Relaxed structures from a DFT study of interstitial Ru in InAl7N8 (Cm)

They can include metastable forms and reference structures, such as a clean host or a free molecule. Learned potentials proposed many of the starting structures, and made any amorphous part.

A periodic cell (Al28In4N32Ru, charge -3, atomic moments summing to 0.6 μB), relaxed in r2SCAN:
65
Lattice="-5.0701 6.3149 5.4776 5.0701 6.3149 -5.4776 -5.1002 6.3149 -5.4806" pbc="T T T"
N -1.121 11.143 -9.558
Al -0.053 11.058 -8.105
N -0.704 9.475 -7.323
Al -2.476 12.631 -7.29
N -0.564 12.68 -7.254
Al -2.618 9.475 -7.221
Ru -4.406 15.896 -6.208
N 1.855 6.358 -5.507
N 2.18 9.474 -5.485
In -4.995 13.136 -5.55
In -5.009 18.5 -5.539
N -2.838 6.346 -5.448
Al -0.06 6.335 -5.44
Al -5.079 9.482 -5.447
N -3.127 9.48 -5.394
In 0.071 9.485 -5.361
N -2.861 12.633 -5.445
Al -0.036 12.622 -5.449
Al 2.666 7.844 -4.625
N -5.635 7.884 -4.618
N -5.634 11.075 -4.618
N -0.621 7.772 -4.464
Al -2.496 7.899 -4.502
Al -2.513 11.066 -4.507
N -0.636 11.202 -4.476
Al -2.43 14.203 -4.527
N -6.181 14.119 -4.088
Al -5.076 11.098 -2.85
N 2.04 7.808 -2.846
Al -5.069 7.852 -2.85
N -3.2 4.721 -2.729
N -3.203 7.883 -2.73
Al 0.036 7.889 -2.689
N -3.208 11.072 -2.731
Al 0.005 11.095 -2.696
N -3.207 14.237 -2.74
Al -0.071 4.766 -2.608
Al -5.13 14.204 -2.62
N 1.786 4.749 -2.529
N -0.794 9.486 -2.271
N -5.637 9.472 -2.151
N -0.772 6.327 -1.961
Al -7.505 9.442 -1.999
N -0.793 12.659 -1.971
Al -2.561 9.479 -1.896
Al -2.522 3.164 -1.846
N -0.633 3.167 -1.797
Al -2.614 6.327 -1.839
Al -7.551 12.623 -1.807
N -5.637 12.584 -1.777
Al -2.63 12.63 -1.84
In -5.204 9.488 -0.092
N -3.202 6.272 -0.025
N -7.505 9.452 -0.01
N -2.929 9.473 0.063
Al -1.017 9.473 0.623
Al -2.4 4.783 0.864
Al -7.565 11.046 0.923
N -5.532 7.774 1.066
Al -2.88 7.76 1.088
N -5.562 11.185 1.072
Al -2.881 11.191 1.089
N -3.042 4.797 2.651
Al -5.132 7.887 2.87
N -3.276 7.883 2.946

A periodic cell (Al56In8N64Ru, charge +2), relaxed in r2SCAN:
129
Lattice="-10.1702 -6.3149 -0.003 10.1702 -6.3149 0.003 0.0301 -6.3149 10.9582" pbc="T T T"
N -2.961 -9.473 0.008
Al -0.017 -9.472 0.034
N 1.943 -9.472 0.03
N -8.022 -6.3 0.006
Al -5.083 -6.308 0.02
N -3.141 -6.321 0.021
N 2.148 -6.33 0.009
Al 5.088 -6.321 0.023
N 7.03 -6.309 0.024
N 2.196 -3.157 0.08
Al -7.498 -7.842 0.917
Al 2.671 -4.788 0.921
Al -2.531 -11.035 0.958
Al 2.572 -11.036 0.955
N -0.647 -10.947 1.016
N -0.648 -7.998 1.016
Al -2.531 -7.91 0.958
Al 2.573 -7.908 0.955
N -5.659 -7.752 1.025
N 4.471 -7.793 1.013
Al 7.559 -7.815 1.014
N 4.511 -4.878 1.029
N -5.7 -4.835 1.011
Al -2.612 -4.815 1.011
N -0.702 -4.677 1.059
N -0.702 -1.639 1.059
Ru 0.717 -3.159 1.686
N -8.279 -7.91 2.738
N 1.892 -4.721 2.74
Al -5.069 -11.07 2.767
N -3.169 -11.059 2.771
Al 5.058 -11.073 2.779
Al 0 -10.994 2.755
N 1.916 -11.032 2.761
Al 0 -7.952 2.755
Al -5.069 -7.875 2.767
N -3.169 -7.886 2.77
N 1.915 -7.914 2.761
Al 5.059 -7.872 2.779
N 6.984 -7.86 2.801
N -3.186 -4.77 2.798
Al -0.11 -14.022 2.877
Al -0.11 -4.924 2.878
N -0.708 -9.473 3.534
N -5.805 -6.325 3.526
N 4.366 -6.305 3.529
N -0.674 -3.158 3.454
Al -2.536 -12.586 3.694
Al 2.49 -12.61 3.662
N -0.617 -12.524 3.736
Al -7.536 -9.473 3.693
N -5.649 -9.472 3.663
Al -2.59 -9.473 3.664
Al 2.593 -9.472 3.668
N 4.515 -9.472 3.674
Al 7.55 -9.472 3.657
Al -2.536 -6.36 3.694
N -0.617 -6.422 3.736
Al 2.489 -6.336 3.662
N -2.979 -12.633 5.502
N 1.934 -12.626 5.504
In 5.082 -12.627 5.494
In -10.151 -9.473 5.478
N -8.05 -9.472 5.483
Al -5.095 -9.472 5.523
N -3.149 -9.472 5.509
In 0.014 -9.473 5.489
N 2.124 -9.472 5.49
Al 5.077 -9.472 5.526
N 7.047 -9.472 5.5
N -2.979 -6.312 5.502
N 1.933 -6.319 5.505
In 5.082 -6.318 5.494
Al -0.008 -12.604 5.564
Al -0.009 -6.342 5.564
Al -2.528 -14.206 6.441
Al 2.551 -14.206 6.439
Al -7.619 -11.053 6.436
Al -2.537 -11.058 6.426
Al 7.642 -11.053 6.444
Al 2.56 -11.039 6.447
Al -2.537 -7.886 6.426
Al 2.56 -7.905 6.448
N -0.646 -14.096 6.488
N -0.663 -11.153 6.509
N -5.749 -10.934 6.487
N 4.437 -10.933 6.501
N -5.749 -8.01 6.487
N 4.437 -8.012 6.502
N -0.663 -7.792 6.509
N -0.646 -4.849 6.488
N -3.159 -14.23 8.244
Al 0.007 -14.195 8.238
N 1.924 -14.191 8.246
Al 5.064 -14.21 8.225
N -8.247 -11.069 8.243
N -3.201 -11.06 8.222
Al 0.002 -11.073 8.233
Al 10.177 -11.064 8.241
Al -5.106 -11.05 8.222
Al 5.096 -11.026 8.24
N 7.012 -11.029 8.247
N -3.201 -7.885 8.223
Al 0.003 -7.872 8.233
Al 5.096 -7.918 8.24
N 1.909 -11.061 8.256
N 1.91 -7.883 8.257
N -0.693 -12.627 9.006
N -5.758 -9.472 9.004
Al -2.582 -9.473 8.986
N 4.399 -9.472 9.002
N -0.693 -6.318 9.006
Al -2.475 -15.787 9.137
N -0.552 -15.787 9.145
Al 2.507 -15.787 9.135
Al -7.557 -12.633 9.124
N -5.641 -12.635 9.143
Al -2.581 -12.639 9.122
Al 2.613 -12.626 9.126
N 4.53 -12.624 9.146
Al 7.589 -12.621 9.125
N -0.661 -9.473 9.053
Al 2.508 -9.473 9.157
In -10.092 -12.617 10.935
In 0.078 -12.644 10.938
In -5.017 -9.472 10.941
Al -0.811 -9.473 10.867
N -2.799 -9.473 10.952
In 5.117 -9.473 10.956

A periodic cell (Al56In8N64Ru), relaxed in r2SCAN:
129
Lattice="-10.1702 -6.3149 -0.003 10.1702 -6.3149 0.003 0.0301 -6.3149 10.9582" pbc="T T T"
N -2.974 -9.478 0.008
Al -0.025 -9.477 0.024
N -8.047 -6.315 0.041
Al -5.117 -6.311 0.041
N -3.166 -6.315 0.028
Al 5.083 -6.315 0.009
N 7.026 -6.322 0.029
N -2.949 -3.177 0.017
N 1.923 -3.149 0.032
In 0.018 -0.016 0.004
Al -0.026 -3.177 0.05
Al 2.58 -7.929 0.809
Al -2.518 -11.054 0.942
Al -2.558 -7.897 0.949
Al 2.564 -4.702 0.867
Al 2.546 -11.046 0.957
N -0.645 -10.948 1
N -0.695 -8.015 0.984
Al -7.62 -7.893 0.968
Al 7.655 -7.906 0.951
N -5.739 -7.783 1.021
N 4.453 -7.789 0.969
N 4.434 -4.85 0.984
N -5.74 -4.844 1.024
Al -2.517 -4.752 0.967
N -0.641 -4.648 1.035
N -0.643 -1.706 1.023
N 1.92 -8.021 2.502
N -3.16 -11.076 2.737
Al -5.033 -11.032 2.703
Al -0.066 -8.011 2.71
Al 5.142 -7.916 2.704
N 1.961 -4.673 2.666
Al -0.025 -11.069 2.751
N 1.896 -11.054 2.764
N -8.257 -7.917 2.775
Al -5.086 -7.867 2.761
N -3.168 -7.871 2.774
N 7.032 -7.906 2.753
Al -5.065 -4.768 2.756
N -3.146 -4.779 2.779
Al 0.04 -4.737 2.769
Al -0.003 -1.615 2.768
Al 2.733 -6.292 3.16
N 4.53 -6.31 3.429
N -0.784 -9.552 3.497
N -5.794 -6.313 3.523
N -0.681 -3.184 3.534
Al 2.629 -9.507 3.582
N 4.536 -9.476 3.642
N -0.581 -12.655 3.665
Al -2.505 -12.641 3.65
Al 2.486 -12.634 3.655
Al -7.561 -9.475 3.65
N -5.642 -9.477 3.653
Al -2.634 -9.492 3.652
Al 7.597 -9.491 3.664
Al -2.45 -6.331 3.682
N -0.482 -6.318 3.713
Ru 1.451 -7.504 4.507
N -3 -12.63 5.474
Al -0.019 -12.627 5.512
N 1.938 -12.604 5.505
In 5.101 -12.622 5.477
N -8.039 -9.475 5.485
Al -5.121 -9.482 5.515
N -3.183 -9.488 5.504
In -0.045 -9.454 5.464
N 6.996 -9.455 5.501
N 2.176 -9.394 5.487
Al 5.049 -9.447 5.513
N -2.949 -6.315 5.506
In 5.032 -6.314 5.454
In 0.017 -3.17 5.497
Al -0.171 -6.296 5.785
N 1.69 -6.278 6.159
Al -2.543 -14.196 6.429
Al 2.551 -14.197 6.426
Al -2.549 -11.064 6.428
Al 2.558 -11.01 6.42
N -0.66 -14.089 6.487
N -0.661 -11.162 6.486
Al -7.646 -11.019 6.534
Al 7.574 -11.016 6.464
N -5.76 -10.94 6.496
N 4.436 -10.926 6.488
N -5.739 -8.001 6.486
N 4.447 -7.99 6.532
Al -2.605 -7.924 6.473
N -0.774 -7.855 6.612
N -0.757 -4.757 6.582
Al 2.579 -7.861 6.654
N -3.162 -14.222 8.25
Al -0.01 -14.187 8.231
N 1.912 -14.182 8.228
Al 5.069 -14.223 8.24
Al -0.007 -11.064 8.231
N 1.913 -11.053 8.223
Al -5.09 -11.038 8.232
N -3.175 -11.038 8.242
Al 5.073 -11.026 8.238
Al 0.002 -17.366 8.279
Al -5.066 -14.215 8.258
N -8.264 -11.017 8.341
N 6.972 -11.03 8.27
N -3.207 -7.918 8.279
Al -0.007 -7.896 8.291
N 1.901 -7.917 8.396
N -0.697 -12.624 9.002
N -5.784 -9.471 8.994
N 4.384 -9.468 9.005
N -0.702 -6.312 9.021
Al -2.484 -15.784 9.136
Al 2.503 -15.767 9.136
Al -2.583 -12.627 9.136
Al 2.599 -12.618 9.089
N 4.513 -12.623 9.128
Al 7.581 -12.631 9.136
Al -2.484 -9.482 9.138
N -0.575 -15.768 9.156
Al -7.583 -12.612 9.17
N -5.654 -12.624 9.155
N -0.572 -9.497 9.175
Al 2.501 -9.492 9.17
In -5.042 -15.776 10.943
N 1.955 -15.807 10.946
N 2.158 -12.618 10.914
In -5.022 -9.497 10.932
In 0.043 -12.644 10.954

A periodic cell (Al56In8N64Ru, charge -2), relaxed in r2SCAN:
129
Lattice="-10.1702 -6.3149 -0.003 10.1702 -6.3149 0.003 0.0301 -6.3149 10.9582" pbc="T T T"
N -2.971 -9.48 0.027
N 1.94 -9.468 0.034
N -3.227 -6.356 0.019
N -8 -6.287 0.006
Al -5.155 -6.331 0.031
N 2.137 -6.315 0.019
Al 5.038 -6.305 0.034
N 6.95 -6.291 0.02
In 0.018 -6.052 0.018
In -5.081 -3.158 0.004
In 5.019 -3.155 0.022
Al -0.032 -9.486 0.05
N -2.898 -3.172 0.085
Al -0.897 -3.187 0.622
Al -2.496 -11.06 0.946
Al -7.6 -7.914 0.926
Al -2.506 -7.903 0.949
Al 2.53 -11.051 0.953
N -0.608 -11.035 0.962
N -0.615 -7.944 0.973
Al 2.523 -7.89 0.954
N 4.434 -7.792 1.03
N -5.725 -4.834 1.033
Al 2.624 -4.741 0.963
Al 7.386 -7.767 1.091
N -5.692 -7.738 1.068
Al -2.792 -4.885 1.092
N 4.505 -4.9 1.074
N -1.007 -4.855 1.373
N -1.019 -1.505 1.389
Al -0.013 -11.06 2.729
Al -0.015 -7.9 2.738
Al -5.049 -11.079 2.78
N -3.135 -11.079 2.787
Al 4.99 -11.071 2.822
N 1.912 -11.043 2.767
N -8.281 -7.922 2.763
Al -5.061 -7.869 2.772
N -3.141 -7.871 2.787
N 1.911 -7.905 2.768
Al 4.984 -7.874 2.819
N 1.887 -4.717 2.762
Al -0.02 -14.205 2.878
N 6.854 -7.867 2.904
N -3.307 -4.764 2.903
Al -0.025 -4.752 2.887
N -0.677 -9.479 3.511
Al 2.472 -12.653 3.649
Al -7.567 -9.472 3.638
N -5.823 -6.341 3.55
N 4.345 -6.289 3.554
N -0.729 -3.164 3.609
Al -2.47 -12.632 3.696
N -0.553 -12.604 3.746
N -5.633 -9.475 3.677
Al -2.558 -9.475 3.666
Al 2.547 -9.476 3.666
N 4.449 -9.473 3.698
Al 7.535 -9.471 3.71
N -0.554 -6.351 3.744
Al -2.473 -6.319 3.699
Al 2.471 -6.3 3.658
In 0.044 -15.774 5.539
N 1.959 -12.653 5.496
In -5.042 -12.613 5.478
N -2.942 -12.62 5.521
Al 0.02 -12.63 5.546
N -8.019 -9.472 5.48
Al -5.073 -9.472 5.528
N -3.115 -9.47 5.527
In 0.005 -9.466 5.512
N 2.126 -9.476 5.489
Al 5.086 -9.472 5.528
In -5.043 -6.334 5.477
N -2.945 -6.32 5.523
Al 0.022 -6.299 5.543
N 1.962 -6.298 5.504
N 7.035 -9.468 5.554
Al 2.57 -14.212 6.441
Al 2.585 -11.071 6.396
Al -7.6 -11.048 6.438
Al 2.586 -7.888 6.411
Al -2.499 -14.197 6.462
N -0.624 -14.086 6.532
N -0.615 -11.195 6.481
Al -2.483 -11.051 6.474
Al 7.673 -11.056 6.461
N 4.462 -10.952 6.473
N -5.727 -10.931 6.499
N -5.729 -8.012 6.5
N 4.466 -7.994 6.476
Al -2.486 -7.888 6.475
N -0.62 -7.732 6.466
N -0.623 -4.835 6.516
Al -5.02 -14.203 8.207
Al 5.073 -14.213 8.244
N -8.24 -11.062 8.242
N 2.004 -11.114 8.175
Al 5.153 -11.059 8.205
Al -5.095 -11.047 8.24
Al 0.038 -11.035 8.245
N 7.039 -11.041 8.249
N 2.008 -7.869 8.191
Al 0.001 -7.846 8.237
Al 0.005 -17.368 8.272
N -3.121 -14.204 8.254
Al 0.008 -14.17 8.286
N 1.931 -14.199 8.252
N -3.213 -11.053 8.254
N -3.218 -7.883 8.257
N -0.782 -9.457 8.683
N 4.583 -9.477 8.921
N -0.689 -12.606 9.024
N -5.774 -9.473 9.015
Al 2.734 -9.521 9.014
N -0.724 -6.264 8.989
Al 2.495 -15.791 9.145
Al -7.561 -12.647 9.13
N -5.642 -12.637 9.134
Al 2.61 -12.625 9.135
N 4.523 -12.623 9.144
Al 7.594 -12.626 9.149
Al -2.527 -9.467 9.082
Al -2.483 -15.785 9.158
N -0.553 -15.77 9.156
Al -2.57 -12.614 9.154
Ru 0.745 -9.218 10.164
In 0.054 -6.646 10.935
N 2.632 -9.508 10.951

A periodic cell (Al56In8N64Ru, charge -1, atomic moments summing to 0.9 μB), relaxed in r2SCAN:
129
Lattice="-10.1702 -6.3149 -0.003 10.1702 -6.3149 0.003 0.0301 -6.3149 10.9582" pbc="T T T"
N -2.956 -9.479 0.015
Al -0.009 -9.481 0.04
N 1.959 -9.468 0.028
N -3.202 -6.362 0.004
N -8.003 -6.309 0.006
Al -5.124 -6.334 0.019
N 2.149 -6.3 0.008
Al 5.054 -6.297 0.024
N 6.971 -6.283 0.006
In 0.028 -6.116 0.015
In -5.064 -3.158 0.002
N 2.527 -3.163 0
In 5.049 -3.158 0.002
N -2.869 -3.171 0.086
Al -0.912 -3.187 0.637
Al -2.492 -11.052 0.942
Al 2.552 -11.052 0.947
Al -2.499 -7.908 0.945
Al 2.548 -7.884 0.945
N -0.604 -11.011 0.966
N -0.611 -7.961 0.975
Al -7.544 -7.888 0.963
N 4.457 -7.781 1.021
N -5.706 -4.846 1.021
Al 2.63 -4.732 0.966
N -5.665 -7.752 1.054
Al 7.407 -7.751 1.081
Al -2.77 -4.899 1.081
N 4.507 -4.882 1.055
N -0.971 -4.864 1.338
N -0.98 -1.491 1.349
Al 0.005 -11.054 2.73
Al 0.003 -7.903 2.736
Al -5.041 -11.072 2.768
N -3.127 -11.079 2.775
Al 5.01 -11.071 2.809
N 1.928 -11.042 2.757
N -8.269 -7.916 2.758
Al -5.043 -7.874 2.77
N -3.128 -7.871 2.778
N 1.926 -7.901 2.756
Al 5.007 -7.872 2.808
N 1.898 -4.714 2.757
Al -0.008 -14.196 2.868
N 6.882 -7.866 2.887
N -3.283 -4.766 2.885
Al -0.01 -4.757 2.87
N -0.667 -9.479 3.502
N -5.806 -6.342 3.537
N 4.363 -6.287 3.541
Al 2.488 -12.646 3.649
Al -7.559 -9.472 3.639
N -0.716 -3.163 3.582
Al -2.462 -12.629 3.69
N -0.543 -12.601 3.735
N -5.628 -9.474 3.668
Al -2.55 -9.476 3.659
Al 2.57 -9.473 3.651
N 4.472 -9.472 3.686
Al 7.546 -9.472 3.703
Al -2.463 -6.321 3.691
N -0.544 -6.349 3.73
Al 2.488 -6.299 3.65
In 0.051 -15.777 5.523
In -5.032 -12.613 5.471
N -2.93 -12.62 5.513
Al 0.032 -12.626 5.538
N 1.972 -12.648 5.492
N -8.012 -9.472 5.477
Al -5.067 -9.473 5.52
N -3.11 -9.473 5.517
In 0.027 -9.472 5.482
N 2.143 -9.474 5.474
Al 5.103 -9.472 5.518
N 7.05 -9.469 5.546
In -5.035 -6.331 5.47
N -2.935 -6.319 5.512
Al 0.032 -6.303 5.525
N 1.973 -6.299 5.495
Al 2.582 -14.212 6.436
Al 2.607 -11.067 6.384
Al -7.588 -11.047 6.433
Al 2.608 -7.886 6.39
N -0.622 -7.747 6.438
Al -2.487 -14.197 6.45
N -0.611 -14.084 6.52
N -0.612 -11.183 6.471
Al -2.483 -11.051 6.459
Al 7.685 -11.057 6.45
N -5.715 -10.933 6.493
N 4.482 -10.948 6.469
N -5.715 -8.012 6.494
N 4.483 -7.996 6.471
Al -2.49 -7.89 6.453
N -0.61 -4.844 6.509
Al -5.009 -14.204 8.203
N -3.109 -14.209 8.245
N 1.946 -14.198 8.247
Al 5.091 -14.217 8.237
N -8.225 -11.063 8.242
Al 0.063 -11.055 8.208
N 2.015 -11.11 8.163
Al 5.164 -11.06 8.202
Al -5.079 -11.045 8.233
N -3.189 -11.049 8.249
N 7.057 -11.043 8.242
N -3.19 -7.893 8.247
N 2.01 -7.862 8.171
Al 0.036 -7.822 8.164
Al 0.025 -17.369 8.262
Al 0.026 -14.174 8.271
N -0.728 -9.444 8.728
N 4.573 -9.477 8.922
N -0.667 -12.602 9.015
N -5.752 -9.473 9.012
Al 2.724 -9.51 8.999
N -0.686 -6.288 8.991
Al -2.464 -15.786 9.146
N -0.537 -15.774 9.149
Al 2.517 -15.789 9.138
Al -7.544 -12.643 9.12
N -5.629 -12.637 9.132
Al -2.553 -12.618 9.137
Al 2.629 -12.626 9.121
N 4.541 -12.626 9.138
Al 7.613 -12.631 9.134
Al -2.51 -9.47 9.08
Ru 0.702 -9.233 10.162
In 0.058 -6.557 10.951

A periodic cell (Al56In8N64Ru, charge +1, atomic moments summing to 0.9 μB), relaxed in r2SCAN:
129
Lattice="-10.1702 -6.3149 -0.003 10.1702 -6.3149 0.003 0.0301 -6.3149 10.9582" pbc="T T T"
N -2.985 -9.473 0.016
Al -0.025 -9.472 0.047
N 1.938 -9.472 0.032
In -10.128 -6.326 0.014
N -8.023 -6.299 0.004
Al -5.077 -6.303 0.024
N -3.145 -6.314 0.026
In 0.042 -6.305 0.018
N 2.147 -6.33 0.007
Al 5.093 -6.326 0.027
N 7.026 -6.316 0.029
Al -7.474 -7.851 0.901
Al 2.697 -4.778 0.903
Al -2.545 -11.034 0.962
Al 2.566 -11.039 0.957
N -0.658 -10.947 1.021
N -0.658 -7.998 1.021
Al -2.546 -7.911 0.962
Al 2.565 -7.904 0.956
N 4.462 -7.797 1.015
Al 7.553 -7.82 1.03
N -5.631 -7.733 1.038
N 4.539 -4.895 1.041
N -5.708 -4.832 1.012
Al -2.618 -4.81 1.028
N -0.737 -4.674 1.083
N -0.735 -1.643 1.081
Ru 0.819 -3.159 1.542
N -8.262 -7.91 2.748
N 1.909 -4.719 2.75
Al -5.063 -11.072 2.775
N -3.16 -11.063 2.785
Al 5.048 -11.072 2.783
Al -0.008 -11.016 2.761
N 1.911 -11.034 2.762
Al -5.063 -7.871 2.775
N -3.16 -7.881 2.785
Al -0.009 -7.929 2.761
N 1.91 -7.91 2.762
Al 5.048 -7.872 2.783
N 6.961 -7.865 2.814
N -3.21 -4.765 2.812
Al -0.114 -14.136 2.895
Al -0.115 -4.811 2.895
N -0.701 -9.473 3.537
N -5.808 -6.324 3.531
N 4.363 -6.305 3.534
N -0.78 -3.158 3.598
Al -2.52 -12.602 3.694
N -0.603 -12.571 3.725
Al 2.482 -12.625 3.653
Al -7.544 -9.472 3.683
N -5.643 -9.472 3.67
Al -2.584 -9.472 3.67
Al 2.583 -9.472 3.664
N 4.502 -9.472 3.679
Al 7.508 -9.472 3.711
N -0.603 -6.375 3.725
Al -2.521 -6.343 3.694
Al 2.482 -6.319 3.652
In 0.016 -15.787 5.535
N -2.972 -12.634 5.506
N 1.931 -12.632 5.503
In 5.09 -12.632 5.487
N -8.05 -9.472 5.488
Al -5.095 -9.472 5.525
N -3.145 -9.472 5.518
In 0.016 -9.472 5.492
N 2.126 -9.472 5.49
Al 5.055 -9.472 5.54
N 7.001 -9.472 5.549
N -2.972 -6.311 5.506
N 1.931 -6.312 5.502
In 5.09 -6.313 5.487
Al -0.011 -12.615 5.557
Al -0.011 -6.33 5.558
Al 2.55 -14.208 6.439
Al -7.62 -11.051 6.437
Al -2.532 -11.06 6.431
Al 2.558 -11.05 6.437
Al -2.531 -7.885 6.431
Al 2.558 -7.894 6.437
Al -2.528 -14.205 6.454
N -0.649 -14.084 6.519
N -0.657 -11.158 6.51
Al 7.642 -11.054 6.457
N -5.747 -10.935 6.489
N 4.431 -10.948 6.497
N -5.748 -8.009 6.49
N 4.431 -7.996 6.498
N -0.657 -7.787 6.51
N -0.649 -4.86 6.519
N 1.924 -14.19 8.25
Al 5.063 -14.209 8.228
N -8.246 -11.07 8.247
Al -5.107 -11.051 8.225
N -3.201 -11.06 8.225
Al 0.009 -11.067 8.239
N 1.918 -11.061 8.241
Al 5.121 -11.04 8.226
N -3.201 -7.885 8.225
Al 0.01 -7.878 8.239
N 1.918 -7.883 8.241
Al 5.121 -7.905 8.226
N -3.142 -14.216 8.255
Al 0.005 -14.187 8.261
Al 10.175 -11.073 8.264
N 7.028 -11.044 8.258
N 4.469 -9.472 8.94
N -0.681 -12.614 9.03
N -5.761 -9.472 9.005
Al -2.585 -9.473 8.993
N -0.681 -6.331 9.03
Al 2.503 -15.787 9.138
Al -7.559 -12.639 9.126
N -5.64 -12.635 9.144
Al -2.568 -12.63 9.136
Al 2.611 -12.62 9.128
N 4.531 -12.624 9.147
Al 7.602 -12.63 9.139
N -0.672 -9.473 9.05
Al 2.581 -9.472 9.101
Al -2.486 -15.787 9.152
N -0.556 -15.787 9.159
In -5.021 -9.472 10.944
Al -0.814 -9.474 10.878
N 2.477 -9.471 10.935
In 5.062 -9.472 10.942
N -2.815 -9.473 10.952

A periodic cell (Al56In8N64Ru, charge +3, atomic moments summing to 0.9 μB), relaxed in r2SCAN:
129
Lattice="-10.1702 -6.3149 -0.003 10.1702 -6.3149 0.003 0.0301 -6.3149 10.9582" pbc="T T T"
N -2.945 -9.472 0.004
Al -0.011 -9.472 0.027
N 1.948 -9.472 0.024
N -8.026 -6.289 -0.002
Al -5.076 -6.307 0.011
N -3.133 -6.321 0.018
N 2.144 -6.341 0.001
Al 5.095 -6.322 0.014
N 7.038 -6.308 0.02
N 2.135 -3.157 0.121
Al -7.49 -7.796 0.917
Al 2.681 -4.834 0.92
Al -2.521 -11.034 0.956
Al 2.577 -11.028 0.952
N -0.64 -10.949 1.013
N -0.641 -7.996 1.013
Al -2.521 -7.91 0.956
Al 2.577 -7.916 0.951
N -5.662 -7.76 1.015
N 4.478 -7.79 1.009
Al 7.552 -7.815 1.006
N 4.508 -4.869 1.019
N -5.693 -4.839 1.006
Al -2.618 -4.814 1.003
N -0.673 -4.647 1.045
N -0.673 -1.668 1.045
Ru 0.764 -3.157 1.664
N -8.289 -7.929 2.725
N 1.882 -4.701 2.727
Al -5.063 -11.067 2.763
N -3.167 -11.058 2.763
Al 5.063 -11.073 2.774
Al 0.005 -10.991 2.752
N 1.92 -11.032 2.756
Al 0.005 -7.955 2.752
Al -5.063 -7.877 2.763
N -3.167 -7.886 2.763
N 1.92 -7.913 2.756
Al 5.064 -7.872 2.774
N 7 -7.86 2.793
N -3.17 -4.769 2.791
Al -0.126 -14.019 2.874
Al -0.125 -4.926 2.874
N -0.648 -3.158 3.436
N -0.705 -9.473 3.529
N -5.806 -6.329 3.516
N 4.364 -6.301 3.519
Al -2.534 -12.579 3.692
Al 2.492 -12.597 3.668
N -0.614 -12.522 3.729
Al -7.518 -9.472 3.712
N -5.643 -9.472 3.658
Al -2.587 -9.472 3.66
Al 2.599 -9.472 3.667
N 4.523 -9.472 3.669
Al 7.548 -9.472 3.655
Al -2.535 -6.365 3.691
N -0.614 -6.422 3.729
Al 2.492 -6.348 3.668
N -2.98 -12.634 5.495
N 1.933 -12.628 5.501
In 5.083 -12.626 5.49
In -10.15 -9.473 5.484
N -8.052 -9.472 5.484
Al -5.087 -9.472 5.523
N -3.145 -9.472 5.503
In 0.014 -9.473 5.484
N 2.124 -9.472 5.487
Al 5.079 -9.472 5.523
N 7.052 -9.472 5.494
N -2.98 -6.311 5.495
N 1.932 -6.317 5.501
In 5.083 -6.318 5.49
Al -0.009 -12.603 5.561
Al -0.009 -6.342 5.56
Al -2.53 -14.205 6.437
Al 2.553 -14.206 6.438
Al -7.617 -11.053 6.434
Al -2.537 -11.059 6.418
Al 7.64 -11.054 6.44
Al 2.561 -11.037 6.444
Al -2.537 -7.885 6.418
Al 2.561 -7.907 6.444
N -0.647 -14.095 6.481
N -0.663 -11.153 6.503
N -5.749 -10.935 6.48
N 4.437 -10.932 6.499
N -5.749 -8.01 6.48
N 4.437 -8.012 6.5
N -0.663 -7.791 6.503
N -0.648 -4.849 6.481
N -3.16 -14.233 8.241
Al 0.009 -14.196 8.231
N 1.924 -14.19 8.241
Al 5.064 -14.208 8.217
N -8.246 -11.07 8.237
Al -5.107 -11.051 8.214
N -3.202 -11.064 8.214
Al -0.002 -11.074 8.225
Al 10.179 -11.063 8.234
Al 5.097 -11.027 8.237
N 7.011 -11.026 8.244
N -3.203 -7.881 8.214
Al -0.002 -7.871 8.225
Al 5.097 -7.917 8.237
N 1.908 -11.059 8.262
N 1.908 -7.886 8.262
N -0.695 -12.626 9.001
N -5.757 -9.472 8.996
Al -2.593 -9.473 8.962
N -0.665 -9.473 9.042
N 4.392 -9.472 9.013
N -0.695 -6.319 9
Al -2.466 -15.787 9.129
N -0.546 -15.787 9.14
Al 2.508 -15.787 9.127
Al -7.554 -12.627 9.115
N -5.639 -12.636 9.14
Al -2.582 -12.64 9.113
Al 2.616 -12.632 9.118
N 4.531 -12.623 9.143
Al 7.588 -12.619 9.115
Al 2.514 -9.472 9.136
Al -0.855 -9.472 10.842
In -5.021 -15.788 10.947
In 0.075 -12.652 10.925
In -10.095 -12.607 10.922
In -5.026 -9.472 10.931
N -2.801 -9.472 10.944

A periodic cell (Al28In4N32Ru, charge -2), relaxed in r2SCAN:
65
Lattice="-5.0701 6.3149 5.4776 5.0701 6.3149 -5.4776 -5.1002 6.3149 -5.4806" pbc="T T T"
Al -0.064 10.999 -8.212
N -0.724 9.467 -7.382
Al -2.611 9.487 -7.252
Al -2.509 12.642 -7.303
N -0.587 12.613 -7.326
Ru -3.259 14.443 -5.949
N -3.444 16.509 -5.908
N -2.959 6.445 -5.459
N 2.157 9.503 -5.509
In -5.068 12.74 -5.494
Al -0.072 6.285 -5.411
N 1.872 6.261 -5.375
In 0.061 9.406 -5.445
Al -5.116 9.478 -5.44
N -3.177 9.457 -5.417
N -2.776 12.439 -5.366
Al -0.077 12.539 -5.441
In -5.043 18.83 -5.437
Al 2.555 7.892 -4.589
Al -2.543 7.927 -4.492
N -5.746 7.973 -4.52
Al -2.505 10.936 -4.454
N -5.719 10.991 -4.518
N -0.68 7.757 -4.436
N -0.631 11.063 -4.428
N -5.938 14.322 -4.377
N -5.874 17.214 -4.429
Al -2.342 13.827 -4.067
N 1.865 7.985 -2.895
N -3.221 4.686 -2.765
Al -5.137 7.902 -2.763
Al -5.089 11.077 -2.758
Al -0.056 4.741 -2.716
N 1.854 4.753 -2.659
N -3.239 7.903 -2.723
Al -0.025 7.883 -2.661
N -3.202 11.019 -2.671
Al -0.002 11.036 -2.684
Al -5.13 14.217 -2.715
N -3.201 14.125 -2.45
N -5.779 9.51 -2.06
Al -7.664 9.673 -2.065
N -0.788 6.279 -1.983
Al -2.653 6.303 -1.868
N -0.738 9.475 -1.857
N -0.733 12.59 -1.898
N -0.585 3.142 -1.809
Al -2.502 3.151 -1.842
Al -2.604 9.441 -1.78
Al -7.589 12.644 -1.811
N -5.677 12.614 -1.793
Al -2.615 12.526 -1.67
N -3.198 6.314 -0.05
In -5.325 9.356 -0.018
N -3.141 9.452 0.03
Al -0.094 9.454 -0.001
Al -2.503 4.802 0.843
Al -7.657 11.115 0.886
Al -2.672 7.885 0.978
Al -2.632 10.993 1.001
N -5.777 11.117 1.011
N -5.567 7.647 1.16
N -3.162 4.909 2.572
N -3.163 7.903 2.846
Al -5.019 7.843 2.885
